Relaxed structures from a DFT study of the reaction N-H* + SiH2I2 → N-SiHI2* + H2 (first ligand exchange) on β-Si3N4(0001) with 6.0 NH2 and 6.0 NH per nm²

They can include metastable forms, forms that only their symmetry keeps from distorting, and reference structures, such as a clean host or a free molecule. Many lattices were held, and may come from another functional. Learned potentials proposed many of the starting structures, and made any amorphous part.

A slab (47 H, 2 I, 69 N and 46 Si atoms), relaxed in r2SCAN+rVV10 with the first 60 atoms held:
164
Lattice="13.1581 0 0 -6.5791 11.3953 0 0 0 27.5" pbc="T T F"
H 10.907 0.976 6
H 6.859 1.361 6
H 1.971 1.461 6
H 4.328 4.775 6
H 0.28 5.159 6
H 8.55 5.26 6
H -2.251 8.573 6
H 6.859 8.958 6
H 1.971 9.058 6
H 4.546 1.866 6.36
H -0.657 2.727 6.36
H 9.268 3.005 6.359
H -2.033 5.664 6.36
H 5.922 6.525 6.36
H 2.69 6.803 6.359
H 4.546 9.463 6.36
H -0.657 10.323 6.36
H -3.89 10.602 6.359
N 8.772 0 7.197
Si 10.487 0.212 7.197
Si 7.731 1.378 7.197
Si 1.52 2.207 7.197
N -0.203 2.392 7.197
N 4.609 2.426 7.197
N 8.752 2.779 7.197
N 2.193 3.798 7.197
Si 3.908 4.011 7.197
Si 1.152 5.177 7.197
Si 8.099 6.006 7.197
N -1.97 6.225 7.197
N 6.376 6.19 7.197
N 2.173 6.577 7.197
N -4.386 7.597 7.197
Si -2.672 7.809 7.197
Si 7.731 8.975 7.197
Si 1.52 9.804 7.197
N -0.203 9.989 7.197
N 4.609 10.023 7.197
N -4.406 10.375 7.197
N 4.386 0 8.649
N 10.985 1.02 8.649
N 1.97 1.372 8.649
N 6.782 1.406 8.649
Si 5.059 1.591 8.649
Si -1.152 2.42 8.649
Si 9.251 3.586 8.649
N -2.193 3.798 8.649
N 4.406 4.818 8.649
N 0.203 5.205 8.649
N 8.549 5.171 8.649
Si -1.52 5.39 8.649
Si 5.427 6.218 8.649
Si 2.672 7.384 8.649
N 4.386 7.597 8.649
N -2.173 8.617 8.649
N 1.97 8.969 8.649
N 6.782 9.003 8.649
Si 5.059 9.188 8.649
Si -1.152 10.017 8.649
Si -3.908 11.183 8.649
N 8.769 0.001 10.132
Si 10.491 0.207 10.105
Si 7.736 1.395 10.105
Si 1.504 2.206 10.103
N -0.221 2.388 10.095
N 4.619 2.412 10.095
N 8.758 2.795 10.095
N 2.191 3.797 10.13
Si 3.912 3.996 10.101
Si 1.156 5.185 10.101
Si 8.089 6.008 10.102
N -1.962 6.213 10.093
N 6.363 6.191 10.093
N 2.181 6.587 10.088
N -4.384 7.599 10.132
Si -2.663 7.799 10.104
Si 7.739 8.987 10.104
Si 1.506 9.81 10.086
N -0.219 9.986 10.098
N 4.613 10.011 10.1
N -4.398 10.39 10.097
Si 2.678 7.387 11.542
N 1.969 8.971 11.533
N 10.973 1.012 11.557
N 1.955 1.377 11.556
N 6.798 1.418 11.561
Si 5.078 1.588 11.559
Si -1.167 2.409 11.558
Si 9.247 3.603 11.557
N -2.193 3.802 11.645
N 4.409 4.802 11.551
N 0.213 5.224 11.553
N 8.532 5.177 11.556
Si -1.507 5.388 11.556
Si 5.421 6.2 11.553
N 4.392 7.594 11.648
N -2.165 8.599 11.561
N 6.798 9.008 11.561
Si 5.079 9.185 11.556
Si -1.162 10.002 11.563
Si -3.91 11.201 11.558
N -2.187 11.393 11.655
N -0.154 2.423 12.932
N 4.556 2.457 12.932
N 8.755 2.731 12.937
N 6.425 6.209 12.934
N -2.017 6.254 12.938
N 2.184 6.516 12.925
Si 1.55 9.841 12.95
N -0.142 10.006 12.95
N 4.563 10.065 12.929
N -4.408 10.329 12.94
Si 10.491 0.249 13.045
Si 7.715 1.384 13.038
Si 1.54 2.212 13.021
Si 3.894 4.027 13.016
Si 1.137 5.16 13.018
Si 8.12 6 13.025
Si -2.683 7.825 13.028
Si 7.733 8.961 13.021
N 8.777 0.008 13.197
N 2.191 3.805 13.172
N 8.769 7.593 13.179
H 4.146 1.826 13.623
H 9.499 2.709 13.636
H -0.498 3.09 13.623
H -2.428 5.617 13.622
H 2.956 6.41 13.588
H -3.65 10.279 13.624
H -0.457 10.715 13.62
H 6.036 6.814 13.653
H 4.784 9.576 13.789
H 2.929 8.48 14.302
N 10.935 1.134 14.435
N 6.706 1.316 14.422
N 2.109 1.393 14.426
N 4.328 4.941 14.417
N 0.148 5.107 14.426
N 8.679 5.184 14.434
H 1.385 8.053 14.445
N -2.261 8.737 14.426
N 1.994 8.873 14.412
H 6.022 2.054 14.517
N 6.747 8.952 14.456
H 1.824 0.436 14.575
H 11.896 1.396 14.589
H 8.366 4.243 14.626
H 5.313 5.07 14.604
H -0.539 5.837 14.558
H -1.298 8.995 14.588
H 6.439 9.855 14.799
H 7.17 8.447 15.225
H 10.422 0.995 15.299
H 7.183 1.156 15.306
H 2.074 1.929 15.283
H 3.837 4.673 15.261
H 0.638 4.909 15.289
H 8.721 5.739 15.279
H -2.717 8.461 15.286
H 3.42 10.248 15.752
H 0.635 10.374 15.752
Si 2.01 9.94 16.063
I 1.921 8.008 17.61
I 8.711 0.679 17.718

A slab (47 H, 2 I, 69 N and 46 Si atoms), relaxed in r2SCAN+rVV10 with the first 60 atoms held:
164
Lattice="13.1581 0 0 -6.5791 11.3953 0 0 0 27.5" pbc="T T F"
H 10.907 0.976 6
H 6.859 1.361 6
H 1.971 1.461 6
H 4.328 4.775 6
H 0.28 5.159 6
H 8.55 5.26 6
H -2.251 8.573 6
H 6.859 8.958 6
H 1.971 9.058 6
H 4.546 1.866 6.36
H -0.657 2.727 6.36
H 9.268 3.005 6.359
H -2.033 5.664 6.36
H 5.922 6.525 6.36
H 2.69 6.803 6.359
H 4.546 9.463 6.36
H -0.657 10.323 6.36
H -3.89 10.602 6.359
N 8.772 0 7.197
Si 10.487 0.212 7.197
Si 7.731 1.378 7.197
Si 1.52 2.207 7.197
N -0.203 2.392 7.197
N 4.609 2.426 7.197
N 8.752 2.779 7.197
N 2.193 3.798 7.197
Si 3.908 4.011 7.197
Si 1.152 5.177 7.197
Si 8.099 6.006 7.197
N -1.97 6.225 7.197
N 6.376 6.19 7.197
N 2.173 6.577 7.197
N -4.386 7.597 7.197
Si -2.672 7.809 7.197
Si 7.731 8.975 7.197
Si 1.52 9.804 7.197
N -0.203 9.989 7.197
N 4.609 10.023 7.197
N -4.406 10.375 7.197
N 4.386 0 8.649
N 10.985 1.02 8.649
N 1.97 1.372 8.649
N 6.782 1.406 8.649
Si 5.059 1.591 8.649
Si -1.152 2.42 8.649
Si 9.251 3.586 8.649
N -2.193 3.798 8.649
N 4.406 4.818 8.649
N 0.203 5.205 8.649
N 8.549 5.171 8.649
Si -1.52 5.39 8.649
Si 5.427 6.218 8.649
Si 2.672 7.384 8.649
N 4.386 7.597 8.649
N -2.173 8.617 8.649
N 1.97 8.969 8.649
N 6.782 9.003 8.649
Si 5.059 9.188 8.649
Si -1.152 10.017 8.649
Si -3.908 11.183 8.649
Si 10.493 0.201 10.104
Si 7.738 1.391 10.102
Si 1.504 2.208 10.102
N -0.22 2.39 10.095
N 4.618 2.415 10.093
N 8.762 2.79 10.093
N 2.192 3.799 10.131
Si 3.913 3.999 10.1
Si 1.158 5.189 10.102
Si 8.087 6.007 10.101
N -1.961 6.212 10.094
N 6.362 6.19 10.093
N 2.183 6.59 10.095
N -4.386 7.598 10.129
Si -2.665 7.797 10.102
Si 7.739 8.987 10.101
Si 1.504 9.803 10.101
N -0.219 9.988 10.094
N 4.615 10.008 10.097
N -4.401 10.391 10.094
N 2.193 11.393 10.138
N 4.381 0.004 11.64
N 10.989 1 11.561
N 1.949 1.378 11.556
N 6.795 1.423 11.556
Si 5.075 1.587 11.554
Si -1.164 2.408 11.558
Si 9.249 3.602 11.555
N -2.191 3.799 11.645
N 4.411 4.802 11.553
N 0.218 5.228 11.557
N 8.533 5.173 11.553
Si -1.504 5.388 11.557
Si 5.422 6.203 11.556
Si 2.675 7.397 11.553
N 4.391 7.596 11.648
N -2.168 8.601 11.554
N 1.946 8.966 11.562
N 6.796 9.016 11.556
Si 5.079 9.184 11.557
Si -1.171 10.01 11.551
Si -3.916 11.201 11.556
N -0.158 2.426 12.938
N 4.56 2.449 12.936
N 8.76 2.722 12.934
N 6.427 6.215 12.937
N -2.014 6.254 12.936
N 2.201 6.517 12.949
N -0.165 10.04 12.929
N 4.558 10.049 12.936
N -4.405 10.325 12.938
Si 10.478 0.23 13.029
Si 7.72 1.371 13.022
Si 1.536 2.21 13.02
Si 3.898 4.02 13.013
Si 1.143 5.16 13.02
Si 8.123 6.005 13.018
Si -2.68 7.826 13.02
Si 7.728 8.96 13.018
Si 1.522 9.825 13.005
N 8.769 0.002 13.197
N 2.194 3.801 13.174
N -4.384 7.596 13.174
H 4.133 1.816 13.615
H 9.514 2.68 13.622
H -0.497 3.104 13.623
H -2.424 5.623 13.627
H 3.009 6.372 13.565
H 6.09 6.898 13.617
H -3.646 10.277 13.621
H -0.509 10.715 13.614
H 4.249 9.418 13.671
H 1.911 7.896 14.214
N 10.92 1.132 14.43
N 6.713 1.312 14.42
N 2.104 1.383 14.424
N 4.33 4.937 14.411
N 0.145 5.1 14.425
N 8.69 5.174 14.419
N -2.243 8.736 14.42
N 1.957 8.905 14.42
N 6.735 8.883 14.428
H 11.902 1.345 14.546
H 6.033 2.05 14.535
H 1.8 0.429 14.562
H 8.376 4.223 14.56
H 5.309 5.143 14.555
H -0.51 5.859 14.556
H -1.259 8.922 14.563
H 6.101 9.647 14.619
H 10.521 0.786 15.294
H 7.197 1.109 15.285
H 2.042 1.917 15.281
H 3.883 4.643 15.27
H 0.656 4.927 15.282
H 8.638 5.709 15.276
H -2.67 8.414 15.279
H 7.228 8.611 15.269
Si 1.893 9.381 16.026
H 1.347 10.737 16.205
H 6.191 6.626 16.329
H 6.443 6.229 16.908
I 4.098 9.446 17.144
I 0.482 7.851 17.345

A slab (47 H, 2 I, 69 N and 46 Si atoms), relaxed in r2SCAN+rVV10 with the first 60 atoms held:
164
Lattice="13.1581 0 0 -6.5791 11.3953 0 0 0 27.5" pbc="T T F"
H 10.907 0.976 6
H 6.859 1.361 6
H 1.971 1.461 6
H 4.328 4.775 6
H 0.28 5.159 6
H 8.55 5.26 6
H -2.251 8.573 6
H 6.859 8.958 6
H 1.971 9.058 6
H 4.546 1.866 6.36
H -0.657 2.727 6.36
H 9.269 3.005 6.359
H -2.033 5.664 6.36
H 5.922 6.525 6.36
H 2.689 6.803 6.359
H 4.546 9.463 6.36
H -0.657 10.323 6.36
H -3.89 10.602 6.359
N 8.772 0 7.197
Si 10.487 0.212 7.197
Si 7.731 1.379 7.197
Si 1.52 2.207 7.197
N -0.203 2.392 7.197
N 4.609 2.426 7.197
N 8.752 2.779 7.197
N 2.193 3.798 7.197
Si 3.908 4.011 7.197
Si 1.152 5.177 7.197
Si 8.099 6.006 7.197
N -1.97 6.225 7.197
N 6.376 6.191 7.197
N 2.173 6.577 7.197
N -4.386 7.597 7.197
Si -2.672 7.809 7.197
Si 7.731 8.975 7.197
Si 1.52 9.804 7.197
N -0.203 9.989 7.197
N 4.609 10.023 7.197
N -4.406 10.375 7.197
N 4.386 0 8.649
N 10.985 1.02 8.649
N 1.97 1.372 8.649
N 6.783 1.406 8.649
Si 5.059 1.591 8.649
Si -1.152 2.42 8.649
Si 9.251 3.586 8.649
N -2.193 3.799 8.649
N 4.406 4.818 8.649
N 0.203 5.205 8.649
N 8.549 5.171 8.649
Si -1.52 5.389 8.649
Si 5.427 6.218 8.649
Si 2.672 7.384 8.649
N 4.386 7.597 8.649
N -2.173 8.617 8.649
N 1.97 8.969 8.649
N 6.782 9.003 8.649
Si 5.059 9.188 8.649
Si -1.152 10.017 8.649
Si -3.908 11.183 8.649
N 8.773 -0.001 10.132
Si 10.494 0.201 10.102
Si 7.74 1.39 10.101
Si 1.505 2.208 10.101
N -0.219 2.392 10.094
N 4.617 2.413 10.092
N 8.76 2.792 10.094
N 2.193 3.799 10.13
Si 3.914 3.998 10.101
Si 1.158 5.189 10.102
Si 8.085 6.007 10.102
N -1.962 6.211 10.093
N 6.359 6.191 10.097
N 2.182 6.591 10.096
N -4.386 7.597 10.132
Si -2.665 7.797 10.102
Si 7.738 8.987 10.101
Si 1.507 9.804 10.101
N -0.217 9.985 10.093
N 4.617 10.009 10.095
N -4.4 10.389 10.092
Si 5.077 1.582 11.548
Si -3.909 11.201 11.55
N 10.992 1.002 11.555
N 1.95 1.375 11.554
N 6.796 1.42 11.553
Si -1.163 2.409 11.556
Si 9.246 3.604 11.555
N -2.193 3.799 11.646
N 4.412 4.797 11.558
N 0.214 5.22 11.555
N 8.531 5.176 11.555
Si -1.506 5.386 11.556
Si 5.417 6.203 11.56
Si 2.667 7.398 11.558
N -2.167 8.597 11.556
N 1.955 8.973 11.557
N 6.794 9.018 11.556
Si 5.074 9.184 11.557
Si -1.164 10.003 11.552
N -2.191 11.392 11.635
N 4.387 7.595 11.658
N -0.158 2.421 12.938
N 4.556 2.437 12.928
N 8.754 2.727 12.935
N -2.023 6.25 12.937
N 6.425 6.216 12.941
N 2.173 6.522 12.941
N -0.159 10.024 12.934
N 4.558 10.053 12.935
N -4.391 10.322 12.93
Si 10.475 0.233 13.02
Si 7.721 1.368 13.017
Si 1.536 2.207 13.018
Si 3.898 4.008 13.015
Si 1.141 5.157 13.02
Si 8.121 6.006 13.022
Si -2.683 7.824 13.02
Si 7.731 8.967 13.012
Si 1.535 9.817 13.01
N 8.771 0.006 13.179
N 2.193 3.797 13.175
N 8.768 7.6 13.184
H 4.136 1.804 13.61
H 9.511 2.682 13.619
H -0.49 3.107 13.619
H -2.444 5.618 13.62
H 2.925 6.47 13.628
H 6.076 6.866 13.643
H 4.162 9.424 13.632
H -3.63 10.27 13.61
H -0.496 10.71 13.611
N 10.915 1.131 14.425
N 6.719 1.295 14.422
N 2.103 1.377 14.422
N 4.362 4.865 14.439
N 0.138 5.084 14.423
N 8.691 5.174 14.423
N -2.242 8.729 14.423
N 2.058 8.979 14.441
N 6.74 8.981 14.441
H 6.04 2.034 14.549
H 8.376 4.221 14.547
H -0.536 5.829 14.54
H 1.695 8.035 14.525
H -1.261 8.942 14.549
H 6.156 9.808 14.518
H 1.807 0.42 14.553
H 11.889 1.362 14.561
H 5.353 5.014 14.586
H 4.398 7.413 14.809
H 10.47 0.838 15.284
H 7.212 1.095 15.282
H 2.043 1.908 15.281
H 3.915 4.536 15.286
H 0.653 4.926 15.281
H 8.579 5.706 15.277
H -2.661 8.397 15.283
H 7.298 8.864 15.28
H 1.831 9.503 15.281
Si 4.444 7.797 16.216
H 4.521 9.243 16.499
I 6.367 6.71 17.317
I 2.444 6.918 17.363

A slab (47 H, 2 I, 69 N and 46 Si atoms), relaxed in r2SCAN+rVV10 with the first 60 atoms held:
164
Lattice="13.1581 0 0 -6.5791 11.3953 0 0 0 27.5" pbc="T T F"
H 10.907 0.976 6
H 6.859 1.361 6
H 1.971 1.461 6
H 4.328 4.775 6
H 0.28 5.159 6
H 8.55 5.26 6
H -2.251 8.573 6
H 6.859 8.958 6
H 1.971 9.058 6
H 4.546 1.866 6.36
H -0.657 2.727 6.36
H 9.269 3.005 6.359
H -2.033 5.664 6.36
H 5.922 6.525 6.36
H 2.689 6.803 6.359
H 4.546 9.463 6.36
H -0.657 10.323 6.36
H -3.89 10.602 6.359
N 8.772 0 7.197
Si 10.487 0.212 7.197
Si 7.731 1.379 7.197
Si 1.52 2.207 7.197
N -0.203 2.392 7.197
N 4.609 2.426 7.197
N 8.752 2.779 7.197
N 2.193 3.798 7.197
Si 3.908 4.011 7.197
Si 1.152 5.177 7.197
Si 8.099 6.006 7.197
N -1.97 6.225 7.197
N 6.376 6.191 7.197
N 2.173 6.577 7.197
N -4.386 7.597 7.197
Si -2.672 7.809 7.197
Si 7.731 8.975 7.197
Si 1.52 9.804 7.197
N -0.203 9.989 7.197
N 4.609 10.023 7.197
N -4.406 10.375 7.197
N 4.386 0 8.649
N 10.985 1.02 8.649
N 1.97 1.372 8.649
N 6.783 1.406 8.649
Si 5.059 1.591 8.649
Si -1.152 2.42 8.649
Si 9.251 3.586 8.649
N -2.193 3.799 8.649
N 4.406 4.818 8.649
N 0.203 5.205 8.649
N 8.549 5.171 8.649
Si -1.52 5.389 8.649
Si 5.427 6.218 8.649
Si 2.672 7.384 8.649
N 4.386 7.597 8.649
N -2.173 8.617 8.649
N 1.97 8.969 8.649
N 6.782 9.003 8.649
Si 5.059 9.188 8.649
Si -1.152 10.017 8.649
Si -3.908 11.183 8.649
Si 10.491 0.205 10.104
Si 7.738 1.392 10.104
Si 1.504 2.21 10.102
N -0.221 2.392 10.095
N 4.62 2.415 10.095
N 8.762 2.791 10.095
N 2.192 3.8 10.126
Si 3.913 3.998 10.101
Si 1.157 5.188 10.102
Si 8.088 6.005 10.102
N -1.958 6.213 10.094
N 6.363 6.187 10.091
N 2.182 6.59 10.093
N -4.383 7.595 10.125
Si -2.664 7.796 10.101
Si 7.741 8.985 10.101
Si 1.504 9.804 10.096
N -0.219 9.988 10.095
N 4.612 10.01 10.095
N -4.401 10.391 10.093
N 2.19 11.392 10.135
Si 2.684 7.39 11.547
Si 5.085 9.18 11.546
Si -1.179 10.013 11.547
N 4.378 0.008 11.64
N 10.976 1.011 11.557
N 1.951 1.384 11.555
N 6.798 1.42 11.561
Si 5.076 1.591 11.558
Si -1.165 2.411 11.559
Si 9.249 3.602 11.558
N -2.191 3.804 11.647
N 4.41 4.799 11.554
N 0.22 5.234 11.56
N 8.529 5.171 11.554
Si -1.503 5.393 11.561
Si 5.423 6.199 11.553
N 4.395 7.592 11.637
N -2.167 8.602 11.554
N 1.947 8.961 11.561
N 6.8 9.006 11.552
Si -3.921 11.205 11.554
N -0.157 2.425 12.936
N 4.573 2.452 12.945
N 8.761 2.721 12.94
N 6.422 6.211 12.937
N -2.015 6.263 12.94
N -0.173 10.052 12.931
N 4.564 10.057 12.912
N -4.421 10.334 12.932
Si 10.49 0.231 13.031
Si 7.726 1.37 13.027
Si 1.537 2.212 13.023
Si 3.904 4.021 13.022
Si 1.146 5.159 13.024
Si 8.118 6.003 13.02
N 2.209 6.523 12.954
Si -2.692 7.831 13.019
Si 7.725 8.963 13.022
Si 1.515 9.841 12.976
N 2.199 3.803 13.168
N 8.766 7.593 13.161
N 2.199 11.389 13.184
H 4.146 1.821 13.626
H 9.51 2.687 13.634
H -0.503 3.086 13.634
H -2.431 5.629 13.625
H 3.02 6.366 13.565
H 6.062 6.869 13.627
H -3.678 10.304 13.632
H -0.489 10.778 13.581
H 4.635 9.495 13.753
H 1.777 7.839 14.096
N 10.933 1.103 14.442
N 6.734 1.27 14.434
N 2.105 1.391 14.429
N 4.321 4.947 14.415
N 0.15 5.107 14.425
N 8.686 5.182 14.424
N -2.288 8.754 14.416
N 6.751 8.907 14.44
H -0.532 5.845 14.539
N 1.74 8.82 14.462
H 1.778 0.449 14.592
H 11.914 1.316 14.564
H 6.06 2.007 14.594
H 8.378 4.234 14.588
H 5.294 5.151 14.594
H -1.338 9.055 14.561
H 6.314 9.745 14.803
H 0.837 8.883 14.934
H 4.087 8.387 15.079
H 7.156 8.414 15.227
H 10.541 0.751 15.308
H 7.231 1.032 15.283
H 2.062 1.938 15.279
H 3.826 4.717 15.267
H 0.652 4.953 15.291
H 8.683 5.724 15.278
H -2.744 8.494 15.28
Si 3.067 9.064 15.904
H 2.634 10.473 15.994
I 1.868 7.491 17.407
I 5.07 9.752 17.596

A slab (47 H, 2 I, 69 N and 46 Si atoms), relaxed in r2SCAN+rVV10 with the first 60 atoms held:
164
Lattice="13.1581 0 0 -6.5791 11.3953 0 0 0 27.5" pbc="T T F"
H 10.907 0.976 6
H 6.859 1.361 6
H 1.971 1.461 6
H 4.328 4.775 6
H 0.28 5.159 6
H 8.55 5.26 6
H -2.251 8.573 6
H 6.859 8.958 6
H 1.971 9.058 6
H 4.546 1.866 6.36
H -0.657 2.727 6.36
H 9.269 3.005 6.359
H -2.033 5.664 6.36
H 5.922 6.525 6.36
H 2.689 6.803 6.359
H 4.546 9.463 6.36
H -0.657 10.323 6.36
H -3.89 10.602 6.359
N 8.772 0 7.197
Si 10.487 0.212 7.197
Si 7.731 1.379 7.197
Si 1.52 2.207 7.197
N -0.203 2.392 7.197
N 4.609 2.426 7.197
N 8.752 2.779 7.197
N 2.193 3.798 7.197
Si 3.908 4.011 7.197
Si 1.152 5.177 7.197
Si 8.099 6.006 7.197
N -1.97 6.225 7.197
N 6.376 6.191 7.197
N 2.173 6.577 7.197
N -4.386 7.597 7.197
Si -2.672 7.809 7.197
Si 7.731 8.975 7.197
Si 1.52 9.804 7.197
N -0.203 9.989 7.197
N 4.609 10.023 7.197
N -4.406 10.375 7.197
N 4.386 0 8.649
N 10.985 1.02 8.649
N 1.97 1.372 8.649
N 6.783 1.406 8.649
Si 5.059 1.591 8.649
Si -1.152 2.42 8.649
Si 9.251 3.586 8.649
N -2.193 3.799 8.649
N 4.406 4.818 8.649
N 0.203 5.205 8.649
N 8.549 5.171 8.649
Si -1.52 5.389 8.649
Si 5.427 6.218 8.649
Si 2.672 7.384 8.649
N 4.386 7.597 8.649
N -2.173 8.617 8.649
N 1.97 8.969 8.649
N 6.782 9.003 8.649
Si 5.059 9.188 8.649
Si -1.152 10.017 8.649
Si -3.908 11.183 8.649
N 8.77 0.001 10.131
Si 10.492 0.206 10.104
Si 7.737 1.395 10.105
Si 1.505 2.206 10.103
N -0.22 2.389 10.094
N 4.62 2.411 10.095
N 8.758 2.794 10.094
N 2.192 3.797 10.128
Si 3.914 3.996 10.101
Si 1.157 5.184 10.101
Si 8.089 6.007 10.102
N -1.962 6.213 10.093
N 6.363 6.191 10.093
N 2.181 6.586 10.087
N -4.383 7.598 10.13
Si -2.663 7.798 10.104
Si 7.74 8.987 10.103
Si 1.506 9.81 10.086
N -0.218 9.986 10.098
N 4.613 10.011 10.1
N -4.396 10.389 10.096
Si 2.678 7.386 11.54
N 1.971 8.971 11.531
N 10.974 1.012 11.555
N 1.957 1.377 11.555
N 6.799 1.416 11.562
Si 5.079 1.589 11.561
Si -1.166 2.409 11.557
Si 9.248 3.603 11.557
N -2.192 3.802 11.644
N 4.41 4.802 11.551
N 0.213 5.223 11.552
N 8.532 5.176 11.556
Si -1.506 5.388 11.556
Si 5.421 6.201 11.553
N 4.392 7.594 11.649
N -2.165 8.599 11.561
N 6.798 9.008 11.56
Si 5.08 9.185 11.556
Si -1.161 10.001 11.564
Si -3.909 11.201 11.558
N -2.186 11.393 11.656
N -0.152 2.423 12.93
N 4.56 2.459 12.935
N 8.757 2.729 12.937
N 6.426 6.211 12.934
N -2.016 6.255 12.938
N 2.184 6.515 12.923
Si 1.551 9.838 12.949
N 4.566 10.066 12.929
N -4.409 10.329 12.939
Si 10.492 0.25 13.043
Si 7.716 1.381 13.038
Si 1.541 2.211 13.02
Si 3.895 4.028 13.017
Si 1.138 5.159 13.016
Si 8.121 6 13.025
Si -2.683 7.826 13.027
Si 7.733 8.961 13.02
N -0.141 10 12.952
N 8.778 0.006 13.193
N 2.192 3.804 13.171
N 8.769 7.593 13.177
H 4.148 1.828 13.625
H 9.503 2.702 13.634
H -0.494 3.093 13.621
H -2.426 5.619 13.624
H 2.957 6.408 13.585
H 6.04 6.821 13.65
H -3.653 10.284 13.625
H -0.457 10.705 13.625
H 4.782 9.576 13.789
H 2.94 8.478 14.287
N 10.932 1.14 14.431
N 6.711 1.309 14.425
N 2.112 1.392 14.424
N 4.324 4.95 14.415
N 0.148 5.106 14.424
N 8.681 5.181 14.431
H 1.398 8.048 14.444
N -2.269 8.737 14.428
N 2.006 8.87 14.407
H 6.029 2.048 14.528
N 6.748 8.951 14.456
H 1.824 0.436 14.579
H 11.892 1.408 14.581
H 8.376 4.235 14.611
H 5.307 5.093 14.601
H -0.538 5.836 14.556
H -1.308 8.984 14.614
H 6.437 9.854 14.798
H 7.173 8.449 15.226
H 10.424 0.997 15.297
H 7.19 1.139 15.307
H 2.092 1.929 15.28
H 3.832 4.693 15.262
H 0.637 4.907 15.288
H 8.718 5.726 15.282
H -2.757 8.484 15.277
H 3.43 10.276 15.711
H 0.651 10.34 15.781
Si 2.04 9.928 16.063
I 2.059 7.97 17.579
I 8.739 0.636 17.752

A slab (47 H, 2 I, 69 N and 46 Si atoms), relaxed in r2SCAN+rVV10 with the first 60 atoms held:
164
Lattice="13.1581 0 0 -6.5791 11.3953 0 0 0 27.5" pbc="T T F"
H 10.907 0.976 6
H 6.859 1.361 6
H 1.971 1.461 6
H 4.328 4.775 6
H 0.28 5.159 6
H 8.55 5.26 6
H -2.251 8.573 6
H 6.859 8.958 6
H 1.971 9.058 6
H 4.546 1.866 6.36
H -0.657 2.727 6.36
H 9.268 3.005 6.359
H -2.033 5.664 6.36
H 5.922 6.525 6.36
H 2.69 6.803 6.359
H 4.546 9.463 6.36
H -0.657 10.323 6.36
H -3.89 10.602 6.359
N 8.772 0 7.197
Si 10.487 0.212 7.197
Si 7.731 1.378 7.197
Si 1.52 2.207 7.197
N -0.203 2.392 7.197
N 4.609 2.426 7.197
N 8.752 2.779 7.197
N 2.193 3.798 7.197
Si 3.908 4.011 7.197
Si 1.152 5.177 7.197
Si 8.099 6.006 7.197
N -1.97 6.225 7.197
N 6.376 6.19 7.197
N 2.173 6.577 7.197
N -4.386 7.597 7.197
Si -2.672 7.809 7.197
Si 7.731 8.975 7.197
Si 1.52 9.804 7.197
N -0.203 9.989 7.197
N 4.609 10.023 7.197
N -4.406 10.375 7.197
N 4.386 0 8.649
N 10.985 1.02 8.649
N 1.97 1.372 8.649
N 6.782 1.406 8.649
Si 5.059 1.591 8.649
Si -1.152 2.42 8.649
Si 9.251 3.586 8.649
N -2.193 3.798 8.649
N 4.406 4.818 8.649
N 0.203 5.205 8.649
N 8.549 5.171 8.649
Si -1.52 5.39 8.649
Si 5.427 6.218 8.649
Si 2.672 7.384 8.649
N 4.386 7.597 8.649
N -2.173 8.617 8.649
N 1.97 8.969 8.649
N 6.782 9.003 8.649
Si 5.059 9.188 8.649
Si -1.152 10.017 8.649
Si -3.908 11.183 8.649
N 8.772 0 10.131
Si 10.493 0.199 10.101
Si 7.738 1.389 10.101
Si 1.506 2.208 10.102
N -0.219 2.391 10.092
N 4.617 2.412 10.096
N 8.756 2.792 10.093
N 2.193 3.798 10.13
Si 3.914 3.999 10.102
Si 1.16 5.189 10.101
Si 8.085 6.007 10.102
N -1.961 6.213 10.092
N 6.36 6.19 10.094
N 2.182 6.59 10.094
N -4.385 7.598 10.132
Si -2.665 7.798 10.101
Si 7.739 8.988 10.102
Si 1.506 9.804 10.102
N -0.219 9.99 10.095
N 4.618 10.01 10.094
N -4.398 10.39 10.097
Si -1.168 2.409 11.549
N 10.991 1.001 11.554
N 1.948 1.377 11.559
N 6.794 1.417 11.557
Si 5.074 1.589 11.559
Si 9.244 3.604 11.553
N 10.962 3.798 11.636
N 4.413 4.801 11.556
N 0.215 5.22 11.554
N 8.529 5.176 11.556
Si -1.504 5.382 11.55
Si 5.418 6.207 11.557
Si 2.669 7.399 11.556
N 4.387 7.597 11.646
N -2.165 8.6 11.557
N 1.953 8.972 11.555
N 6.797 9.017 11.556
Si 5.077 9.183 11.556
Si -1.162 10.007 11.556
Si -3.915 11.2 11.56
N 4.385 0.001 11.658
N -0.168 2.432 12.928
N 4.562 2.455 12.942
N 8.76 2.724 12.934
N -2.022 6.24 12.93
N 6.425 6.223 12.937
N 2.175 6.524 12.938
N -0.152 10.018 12.935
N 4.564 10.048 12.936
N -4.407 10.321 12.942
Si 10.482 0.226 13.018
Si 7.734 1.36 13.01
Si 1.522 2.217 13.016
Si 3.896 4.03 13.02
Si 1.143 5.163 13.018
Si 8.118 6.009 13.021
Si -2.678 7.814 13.012
Si 7.721 8.957 13.023
Si 1.543 9.805 13.019
N 2.192 3.8 13.175
N -4.38 7.599 13.183
N 2.198 11.394 13.178
H 4.144 1.829 13.63
H 9.52 2.677 13.614
H -0.507 3.111 13.612
H -2.447 5.607 13.61
H 2.934 6.471 13.62
H 6.087 6.901 13.622
H 4.15 9.414 13.621
H -3.671 10.301 13.645
H -0.498 10.676 13.632
N 10.919 1.13 14.424
N 6.749 1.326 14.443
N 2.031 1.388 14.441
N 4.333 4.936 14.424
N 0.142 5.088 14.423
N 8.681 5.179 14.427
N -2.17 8.665 14.442
N 6.717 8.878 14.424
N 2.096 8.975 14.427
H 6.117 2.115 14.533
H 5.317 5.142 14.545
H -1.163 8.754 14.522
H 6.05 9.629 14.55
H 1.662 0.457 14.591
H 11.899 1.346 14.553
H 8.37 4.227 14.566
H -0.536 5.825 14.557
H 1.805 8.016 14.561
H 4.21 0.089 14.821
H 10.498 0.801 15.283
H 7.316 1.252 15.281
H 1.973 1.942 15.287
H 3.934 4.573 15.28
H 0.634 4.872 15.281
H 8.618 5.717 15.282
H -2.554 8.242 15.281
H 7.234 8.71 15.278
H 2.052 9.507 15.286
Si -2.038 11.25 16.223
H -0.814 10.472 16.493
I -3.921 10.105 17.337
I 4.763 2.03 17.368
